Relaxed structures: BiITe on GeBi2Te4

In the stack, the two sheets are strained by up to about 3% to share a cell.

The stack (Bi21Ge7I7Te35), relaxed in r2SCAN+rVV10:
70
Lattice="11.4797 0 0 -5.7398 9.9417 0 0 0 32.391" pbc="T T F"
Te 0 0 7.007
Te 7.38 1.421 7.007
Te 3.281 2.84 7.007
Te -0.819 4.261 7.007
Te 6.559 5.681 7.007
Te 2.46 7.102 7.007
Te -1.64 8.521 7.007
Bi 2.46 0.474 8.74
Bi 9.839 1.893 8.741
Bi 5.74 3.314 8.742
Bi 1.64 4.734 8.742
Bi -2.459 6.155 8.741
Bi 4.92 7.574 8.74
Bi 0.82 8.994 8.741
Te 4.921 0.947 10.847
Te 0.822 2.368 10.847
Te 8.199 3.787 10.847
Te 4.1 5.208 10.847
Te 0 6.627 10.845
Te -4.1 8.047 10.847
Te 3.279 9.47 10.847
Ge 7.379 1.42 12.501
Ge 3.279 2.841 12.503
Ge -0.821 4.264 12.506
Ge 6.561 5.682 12.504
Ge 2.46 7.099 12.506
Ge -1.639 8.522 12.506
Ge -5.739 9.94 12.51
Te 2.464 0.471 14.154
Te 9.842 1.897 14.157
Te 5.739 3.314 14.164
Te 1.641 4.736 14.158
Te -2.461 6.151 14.157
Te 4.916 7.576 14.153
Te 0.819 8.995 14.16
Bi -0.001 6.63 16.247
Bi 4.923 0.95 16.259
Bi 0.82 2.363 16.255
Bi 8.194 3.785 16.256
Bi 4.104 5.204 16.255
Bi -4.101 8.048 16.263
Bi 3.28 9.473 16.257
Te 0.004 -0.001 18.01
Te 7.376 1.418 18.01
Te 3.29 2.85 17.998
Te -0.806 4.245 17.974
Te 6.562 5.682 18.007
Te 2.453 7.119 17.974
Te -1.658 8.513 17.991
Te 9.333 0.642 21.579
Te 1.937 2.055 21.587
Te 6.047 3.483 21.575
Te -1.34 4.919 21.612
Te 2.775 6.31 21.611
Te 6.871 7.75 21.578
Te -0.496 9.17 21.595
Bi 0.309 0.168 23.311
Bi 4.411 1.591 23.31
Bi 8.506 3.008 23.313
Bi 1.131 4.427 23.324
Bi 5.234 5.85 23.314
Bi -2.155 7.275 23.318
Bi 1.953 8.696 23.318
I 6.869 1.116 25.398
I -0.515 2.537 25.402
I 3.588 3.957 25.399
I 7.694 5.378 25.4
I 0.312 6.798 25.401
I 4.411 8.213 25.403
I -2.969 9.643 25.403
